Relaxed structures: amorphous As30Si30Se40

A learned potential made each cell by melting and quenching, and DFT then relaxed it at 0 K.

A cell of the glass, with its volume free (30 As, 40 Se and 30 Si atoms), relaxed in r2SCAN+rVV10:
100
Lattice="14.0861 0 0 0 14.0861 0 0 0 14.0861" pbc="T T T"
Si 7.708 0.771 0.139
As 9.646 4.03 0.141
Si 11.816 10.242 0.286
Se 3.711 4.481 0.417
Si 4.947 9.163 0.396
Se 13.612 8.786 0.561
Si 10.711 6.083 0.664
Se 9.75 0.294 1.017
As 12.999 12.169 1.146
As 3.931 0.715 1.187
Se 1.86 13.578 1.199
Se 9.156 7.652 1.302
Se 6.582 2.088 1.598
Se 5.442 7.267 1.596
As 11.444 3.286 1.819
Si 10.139 9.676 1.828
As 7.936 4.117 1.922
Si 3.141 2.902 1.986
Se 4.414 10.544 2.146
As 8.088 11.016 2.1
Se 0.868 2.841 2.221
As 12.415 5.574 2.238
Si 9.401 12.916 2.751
Si 4.275 8.47 3.112
Si 11.587 12.139 3.11
Se 2.117 7.684 3.339
As 9.58 3.027 3.391
Se 11.453 9.904 3.694
As 4.228 3.478 4.086
As 11.307 6.568 4.175
Se 4.961 13.562 4.19
Se 7.677 10.294 4.368
Si 0.926 2.824 4.48
As 8.603 0.051 4.59
Se 12.728 2.737 4.875
Si 9.813 4.846 4.85
Se 12.448 13.207 4.92
Si 4.079 1.352 5.233
Se 7.861 5.999 5.246
As 2.294 4.561 5.308
Se 4.91 8.409 5.307
Si 2.635 8.538 5.391
Se 1.814 10.665 5.518
Si 7.826 12.197 5.66
As 1.78 1.011 5.809
As 13.175 6.284 5.753
Si 10.44 13.594 6.051
As 5.589 12.879 6.465
Si 12.506 4.187 6.651
As 5.983 1.272 6.761
As 10.163 3.943 7.04
Se 9.507 11.779 7.171
As 2.208 2.992 7.296
Si 8.958 6.018 7.288
Se 1.912 7.621 7.351
Se 12.831 9.793 7.441
Si 1.035 9.752 7.47
Si 12.336 7.559 7.579
Se 10.771 0.967 7.685
Se 10.059 7.988 7.743
Se 5.269 5.027 7.794
Si 14.061 3.295 8.161
As 1.764 13.06 8.235
As 13.297 13.238 8.503
As 4.269 10.489 8.635
Si 7.141 5.937 8.779
Se 5.225 1.435 9.082
Se 6.965 8.174 9.234
Si 13.765 1.281 9.41
As 1.923 10.817 9.382
Si 5.413 3.645 9.62
Se 0.427 4.902 9.744
Si 12.962 6.604 9.664
As 4.625 8.283 9.821
Se 7.105 12.195 9.987
As 1.948 0.675 10.082
Se 7.394 4.433 10.492
As 4.78 11.945 10.623
As 10.96 5.905 10.727
As 13.356 12.206 10.78
Se 12.094 1.812 10.916
Se 3.597 4.299 10.893
Se 0.221 8.067 10.864
Se 10.053 12.52 11.457
Si 4.917 9.767 11.635
As 1.439 13.048 11.712
Si 7.96 13.372 11.756
Si 11.938 13.794 11.851
Se 8.138 1.552 12.104
Se 11.196 9.614 12.25
Si 12.855 8.1 12.623
Si 3.189 3.059 12.791
As 12.1 5.897 12.811
Se 4.3 1.099 12.912
Se 0.928 2.654 12.891
Se 6.699 9.415 13.032
Se 3.167 9.324 13.061
Si 0.776 0.409 13.457
Se 6.763 12.846 13.667
As 12.574 0.25 14.079

A cell of the glass, with its volume free (30 As, 40 Se and 30 Si atoms), relaxed in r2SCAN+rVV10:
100
Lattice="14.3897 0 0 0 14.3897 0 0 0 14.3897" pbc="T T T"
Si 1.555 2.923 0.117
Si 3.325 9.728 0.17
Se 0.665 6.724 0.339
Se 5.32 10.891 0.282
As 1.961 0.663 0.78
Se 14.17 10.243 0.868
Se 5.359 2.706 1.197
As 10.718 1.846 1.304
Si 10.357 4.238 1.251
Si 9.157 10.708 1.271
As 14.013 14.247 1.335
Si 6.502 4.681 1.556
As 13.122 2.133 1.803
Se 11.182 11.598 1.829
Se 12.139 5.501 2.013
Se 1.86 4.084 2.091
Se 2.867 8.527 2.092
Se 8.586 8.651 2.127
Si 5.754 11.815 2.327
Se 7.98 12.358 2.296
Se 5.164 14.016 2.442
Se 2.07 12.115 2.54
As 8.564 5.147 2.563
Si 3.981 3.631 2.769
Se 5.076 5.614 3.105
Si 10.267 1.589 3.625
Si 2.793 10.227 3.617
Si 3.432 13.463 3.785
Se 7.991 1.521 3.932
Se 11.407 14.034 4.013
Se 2.166 0.859 4.267
As 12.478 9.329 4.289
As 5.056 10.553 4.296
Si 8.562 3.681 4.447
As 13.911 11.411 4.561
As 4.001 2.337 4.824
Se 10.792 3.406 4.921
As 0.055 7.992 5.037
Se 9.502 7.14 5.473
As 1.365 10.042 5.58
Se 4.309 12.426 5.623
Se 2.397 3.743 5.936
Se 7.135 4.26 6.151
Si 11.881 13.97 6.246
As 11.208 10.249 6.269
Se 13.459 1.224 6.429
As 12.957 11.92 6.842
Si 7.951 6.273 6.904
Se 12.481 5.497 7.075
Se 6.262 7.813 7.093
Se 9.888 0.183 7.158
Si 13.597 7.516 7.2
Si 10.727 6.894 7.406
Si 2.443 2.692 7.969
As 2.813 6.908 7.973
Se 2.679 0.401 8.059
As 11.842 8.842 8.157
Si 13.748 1.501 8.663
Se 0.462 3.521 8.781
Se 9.143 6.036 8.834
Se 6.699 12.548 8.806
Se 0.667 7.384 8.945
As 3.636 9.057 8.881
Se 4.23 3.396 9.177
Si 5.738 8.125 9.317
Si 10.312 0.489 9.372
Si 1.071 0.308 9.721
Si 3.536 5.495 9.797
Se 11.935 1.949 10
Se 8.334 1.371 10.108
Se 0.462 12.561 10.338
Se 10.266 12.84 10.419
Si 8.058 13.516 10.391
Se 5.645 6.151 10.472
Si 6.074 11.446 10.71
Se 7.052 9.353 10.767
Si 3.139 9.312 11.193
Se 3.836 11.519 11.151
As 1.702 5.226 11.373
As 0.819 9.133 11.716
As 1.157 1.542 11.758
Se 6.945 12.901 12.263
As 2.867 3.297 12.486
As 11.877 6.17 12.662
As 11.381 10 12.669
Si 0.773 12.732 12.668
Si 1.793 7.178 12.779
As 2.534 14.27 12.923
As 8.413 6.415 12.995
As 4.031 8.011 13.047
As 10.056 4.613 13.263
As 8.995 10.273 13.334
As 13.096 13.584 13.514
Si 1.293 10.575 13.585
Se 6.404 5.416 13.801
As 13.636 3.015 13.95
As 11.632 8.071 14.258
Si 12.434 11.4 14.314
Si 13.266 5.315 14.373
Si 9.271 8.143 14.384

A cell of the glass, with its volume free (30 As, 40 Se and 30 Si atoms), relaxed in r2SCAN+rVV10:
100
Lattice="14.1203 0 0 0 14.1203 0 0 0 14.1203" pbc="T T T"
Se 7.888 5.693 0.051
Si 7.735 7.992 0.08
Se 12.56 12.583 0.148
Se 13.274 9.068 0.258
Se 5.495 8.244 0.435
Si 2.957 13.628 0.545
Se 2.487 6.857 0.738
Si 2.025 11.384 0.666
Si 2.297 3.057 0.991
As 0.895 5.083 1.18
Si 13.832 11.066 1.242
As 9.548 2.894 1.35
Si 9.883 0.568 1.547
Se 9.151 9.145 1.475
As 12.076 14.056 2.231
As 5.655 11.299 2.263
Si 3.309 10.884 2.509
Si 5.427 8.966 2.619
As 3.896 0.06 2.708
Se 8.234 13.913 2.996
Si 2.655 2.062 3.121
Se 12.433 3.742 3.206
Se 9.384 5.823 3.225
Se 12.915 7.238 3.156
As 3.16 8.7 3.435
Si 8.933 8.064 3.476
As 11.163 12.183 3.527
As 13.399 11.103 3.683
As 2.243 12.629 3.689
Si 11.506 5.662 4.044
Se 0.704 1.469 4.234
As 6.701 7.876 4.302
Si 12.432 9.041 4.452
Se 5.457 4.392 4.642
As 6.007 11.976 4.608
Si 14.092 3.572 4.834
As 11.562 0.071 4.919
Si 3.415 3.395 4.885
Se 1.743 5.037 4.858
Si 9.241 0.454 4.959
Se 10.172 9.145 5.06
Se 8.784 2.634 5.442
Si 6.019 9.764 5.588
As 3.704 11.97 5.619
As 3.639 9.45 5.774
Se 11.296 5.439 6.264
Se 13.611 8.526 6.389
As 5.387 0.765 6.649
Se 8.334 13.246 6.651
As 12.811 3.565 6.884
Se 8.038 5.77 6.88
Si 7.11 2.418 7.009
As 5.956 4.549 7.041
As 3.674 2.555 7.1
Se 0.733 11.998 7.249
As 2.113 0.721 7.412
Se 11.144 10.924 7.61
Si 13.319 10.337 7.745
As 7.024 10.058 7.768
As 4.938 11.543 8.005
As 13.63 5.413 8.377
Si 9.13 0.135 8.569
Se 11.389 0.407 8.641
Se 0.282 1.694 8.604
Si 7.71 6.739 8.915
Se 5.988 8.222 8.915
As 5.512 13.787 8.971
Se 8.078 2.106 9.075
Se 1.763 4.978 9.095
Se 9.849 7.451 9.271
Si 1.545 11.449 9.347
Si 11.124 12.364 9.386
Si 3.247 0.291 9.484
Se 3.521 10.276 9.498
As 13.944 9.925 10.031
Se 12.196 4.35 10.081
Se 8.941 12.547 10.099
Si 1.37 3.017 10.176
Se 6.794 5.335 10.485
As 3.637 2.367 10.583
Se 1.775 13.21 10.777
Se 12.473 11.561 11.047
Si 13.686 3.541 11.659
As 10.043 7.217 11.657
As 9.477 3.216 11.89
Se 0.541 6.996 11.851
Si 8.531 5.369 12.003
Se 8.282 8.846 12.178
Si 3.575 1.648 12.844
Se 12.577 1.949 12.888
Se 2.424 10.063 12.895
Si 13.879 5.294 13.173
Se 4.743 13.823 13.169
As 8.031 2.067 13.617
Si 1.164 8.288 13.612
Se 9.217 14.04 13.582
Si 11.018 3.495 13.655
As 1.466 1.189 13.82
As 11.729 5.688 14.029
Se 4.335 3.446 14.078

A cell of the glass, with its volume free (30 As, 40 Se and 30 Si atoms), relaxed in r2SCAN+rVV10:
100
Lattice="14.2741 0 0 0 14.2741 0 0 0 14.2741" pbc="T T T"
As 13.402 5.422 0.006
As 0.927 13.426 0.039
Se 11.902 11.918 0.232
Se 4.111 11.467 0.392
As 2.651 4.842 0.519
Si 0.606 3.624 0.562
Si 5.655 13.022 1.054
As 1.007 6.607 1.239
Se 7.406 11.864 1.943
As 2.816 1.467 1.976
As 6.194 2.207 1.959
Se 9.578 3.588 2.054
Si 3.142 3.79 2.572
Se 6.401 5.916 2.719
As 13.979 3.401 2.829
As 5.198 0.17 2.942
Se 13.686 14.026 2.854
As 8.311 1.631 3.082
Si 0.876 1.435 3.384
As 5.328 3.889 3.617
As 7.403 13.378 3.826
Se 9.359 8.075 3.914
Se 1.499 4.423 4.081
Se 12.324 6.022 4.121
As 0.258 10.323 4.149
Se 6.094 9.321 4.38
As 12.119 9.964 4.55
Si 5.872 7.054 4.64
Si 14.249 12.659 4.603
Se 3.613 6.794 4.652
Si 11.289 7.791 5.165
Se 2.097 13.143 5.34
Se 7.678 2.033 5.445
Si 8.146 9.372 5.368
As 5.645 12.834 5.532
Si 1.769 1.121 5.598
Se 12.107 2.347 5.689
Se 3.848 2.167 5.809
Si 12.003 4.629 5.927
As 8.957 11.567 5.88
Se 12.489 13.192 5.944
Si 5.756 0.861 6.159
Se 0.775 7.518 6.326
Si 1.04 9.78 6.342
Se 9.903 4.886 6.725
Se 6.605 6.303 6.682
Si 12.224 11.042 6.656
Si 2.949 6.972 6.827
Se 3.159 10.461 6.858
Si 10.268 7.084 7.223
Si 8.091 7.974 7.23
Se 13.699 4.934 7.418
As 7.062 11.992 7.377
Se 0.849 1.4 7.734
Si 13.256 2.713 7.667
As 10.245 10.634 7.815
Se 3.146 5.033 8.021
Se 13.913 10.425 8.034
As 8.245 14.058 8.1
As 3.896 8.629 8.216
Se 6.193 1.049 8.409
Se 11.237 7.37 9.287
Se 7.65 8.853 9.306
As 12.278 13.833 9.295
Se 12.159 3.093 9.672
As 1.876 8.306 9.664
Si 10.59 12.194 9.651
Si 2.658 6.061 10.046
Se 8.191 5.352 10.172
Si 9.178 7.44 10.298
As 8.478 13.14 10.417
Se 1.329 12.546 10.483
Si 11.444 1.195 10.752
As 12.044 10.636 10.806
Se 1.104 4.663 10.949
Si 13.357 12.606 11.017
As 9.084 1.149 11.166
Se 4.589 6.153 11.266
As 2.971 9.517 11.525
As 14.016 6.373 12.008
Se 2.506 1.599 12.205
Si 2.247 13.575 12.336
Si 8.298 5.128 12.42
As 4.416 12.422 12.451
Si 9.267 8.23 12.555
Se 8.76 10.459 12.685
Se 10.433 4.454 12.907
Si 11.062 10.498 12.933
As 3.779 7.636 12.959
Se 1.098 9.723 13.039
As 12.094 1.323 13.076
Si 13.096 13.429 13.207
Se 7.067 3.47 13.324
Si 1.427 7.451 13.333
Se 5.858 14.188 13.367
As 9.717 0.707 13.546
Se 7.678 7.006 13.595
Se 11.317 8.304 13.609
Si 1.442 1.499 14.237
Si 9.197 2.981 14.175

A cell of the glass, with its volume free (30 As, 40 Se and 30 Si atoms), relaxed in r2SCAN+rVV10:
100
Lattice="14.2678 0 0 0 14.2678 0 0 0 14.2678" pbc="T T T"
Si 0.56 3.667 0.187
Se 3.051 12.891 0.248
As 3.095 1.039 0.274
Se 10.234 12.589 0.253
Si 13.4 7.338 0.46
Se 11.736 1.939 0.627
Se 13.239 9.586 0.941
Si 4.542 8.731 1.322
Si 5.735 4.67 1.47
As 11.867 5.726 1.475
As 1.124 6.825 1.615
Se 6.127 2.445 1.735
As 5.772 10.867 1.662
As 2.273 9.022 1.939
Se 3.577 5.102 1.991
Se 7.685 9.36 1.998
Se 0.548 3.149 2.441
Si 6.097 7.904 2.809
Si 13.255 4.666 3.14
Se 6.926 5.783 3.081
Se 13.753 10.788 4.211
Se 2.806 12.035 4.338
As 2.718 8.341 4.355
Se 11.914 3.433 4.578
As 5.112 9.189 4.565
Se 3.015 1.353 4.654
Se 13.974 6.242 4.657
Se 10.255 10.345 4.895
Se 6.585 0.714 4.98
Si 1.531 10.322 5.21
Se 10.42 6.829 5.303
Se 9.966 14.129 5.526
Si 12.149 5.377 5.745
Si 2.406 13.724 5.777
Si 12.297 10.484 5.967
Si 4.692 1.116 6.172
Se 8.238 4.146 6.215
Si 9.834 11.997 6.413
Se 0.213 13.684 6.427
Si 7.977 14.245 6.617
Si 5.645 8.274 6.671
Se 4.927 6.126 6.98
Si 9.064 6.158 7.01
As 13.294 8.73 7.175
Se 1.004 3.024 7.303
Se 7.71 12.062 7.286
Se 4.777 2.966 7.448
As 7.929 8.307 7.423
Se 3.906 13.707 7.504
As 0.955 10.265 7.578
As 4.254 9.977 7.657
As 11.694 11.898 7.815
Si 7.002 3.17 7.895
As 2.406 8.322 7.988
Si 0.208 1.017 8.051
As 12.59 5.618 8.069
Se 12.294 1.581 8.53
Se 7.887 1.169 8.573
Si 13.5 3.525 8.672
As 10.322 5.709 8.992
As 12.152 9.744 9.133
Si 5.61 6.142 9.166
Se 7.007 7.898 9.607
As 10.358 8.077 9.728
Se 6.938 4.36 9.84
Se 1.142 0.214 9.993
As 4.833 10.134 10.063
Si 3.208 8.433 10.272
Se 3.896 6.253 10.654
Se 0.15 3.949 10.758
As 2.742 11.358 10.926
Se 9.949 12.919 10.986
Se 3.591 2.9 11.141
Si 1.444 2.118 11.258
As 14.086 8.974 11.339
As 5.579 13.899 11.642
As 9.856 2.269 11.663
Si 11.139 7.58 11.9
As 11.219 4.352 12.057
As 2.106 9.27 12.224
As 13.386 6.864 12.369
Se 7.647 10.482 12.364
As 11.964 1.347 12.565
Si 4.199 12.203 12.641
Se 13.452 12.326 12.627
Si 4.559 1.51 12.659
Si 11.415 13.311 12.72
Se 9.692 6.07 12.822
Se 10.686 9.616 12.817
Si 8.665 12.46 12.823
Si 12.883 10.132 13.021
Se 5.034 8.373 13.377
As 0.92 1.487 13.494
Se 6.223 4.989 13.534
Si 5.694 10.588 13.552
As 7.086 13.949 13.634
As 8.509 1.74 13.72
Si 6.355 2.704 13.7
Si 12.449 4.018 14.182
As 2.289 5.458 14.208

A cell of the glass, with its volume free (30 As, 40 Se and 30 Si atoms), relaxed in r2SCAN+rVV10:
100
Lattice="14.2355 0 0 0 14.2355 0 0 0 14.2355" pbc="T T T"
Se 4.985 5.637 0.076
Se 12.473 11.974 0.22
Si 3.161 4.572 0.904
As 7.432 9.426 0.891
Si 0.357 11.679 1.059
Se 1.712 13.548 1.143
Se 14.031 3.779 1.187
Se 3.583 2.344 1.298
Se 8.264 1.205 1.381
As 9.746 9.198 1.715
Si 8.356 3.441 1.803
As 13.604 7.515 1.846
Se 8.973 12.484 2.163
As 10.511 3.932 2.567
Si 0.317 5.55 2.62
Se 2.643 5.599 2.862
As 10.023 6.526 2.901
Se 6.666 3.986 3.276
Se 0.255 11.185 3.295
Si 1.775 12.908 3.314
Si 8.813 0.193 3.364
Si 9.228 10.655 3.462
Si 12.309 6.873 3.627
Se 3.965 12.339 3.866
Se 1.211 0.559 4.445
As 10.834 0.739 4.502
As 13.367 4.925 4.599
As 10.154 3.144 4.841
Se 7.454 10.374 4.924
Si 7.751 2.846 4.955
Se 8.907 6.701 5.029
Se 3.468 8.762 4.952
Se 10.868 11.109 5.013
As 7.29 0.524 5.19
As 12.529 8.339 5.533
Si 3.517 10.947 5.6
As 0.093 6.719 6.075
Si 9.409 0.283 6.406
Si 9.164 10.53 6.418
Se 4.338 1.101 6.502
Si 10.604 7.282 6.464
Se 1.487 11.476 6.534
Si 1.14 13.774 6.489
As 13.057 13.475 6.828
Se 7.234 3.704 7.024
Si 4.349 8.594 7.068
Se 3.514 4.492 7.182
Se 5.028 10.755 7.336
As 12.678 1.61 7.443
Se 6.053 7.181 7.55
Si 5.126 2.944 7.586
Se 11.098 5.347 7.623
As 8.938 12.564 7.787
Se 9.565 8.862 7.887
As 2.39 0.953 8.042
Si 13.23 6.071 8.091
As 10.376 1.366 8.392
Se 2.722 7.834 8.487
As 6.672 13.421 8.511
Si 4.252 6.156 8.562
Se 0.461 4.558 9.008
As 3.263 13.123 9.123
Si 13.509 13.249 9.132
Se 13.65 1.258 9.64
As 7.473 1.359 9.553
Se 12.976 7.769 9.62
Si 10.345 13.42 9.56
As 5.205 2.301 9.895
Si 1.215 12.511 10.056
As 12.007 11.84 10.282
Se 9.274 6.634 10.477
Se 1.237 10.273 10.534
Se 4.382 5.753 10.794
As 6.295 4.3 10.903
As 8.887 10.45 10.865
Si 6.404 12.949 10.859
Si 11.488 6.735 11.051
Si 14.208 4.683 11.237
As 4.213 13.883 11.323
Se 11.936 4.543 11.52
As 6.488 10.674 11.581
Si 9.579 13.718 11.755
As 7.512 0.543 11.932
Si 9.25 8.381 11.968
Se 1.125 2.936 12.161
As 0.792 13.507 12.216
Si 12.707 12.975 12.357
Se 0.76 6.39 12.547
Si 1.722 11.326 12.49
Se 11.399 0.65 12.552
Se 11.417 8.274 12.748
Se 3.888 11.93 12.771
As 9.576 11.631 12.92
Si 6.036 3.853 13.316
Se 7.605 7.757 13.402
Si 1.238 4.508 13.824
As 7.248 11.601 13.784
Se 8.258 4.197 13.875
As 5.215 1.698 13.967
Se 1.356 9.922 14.227
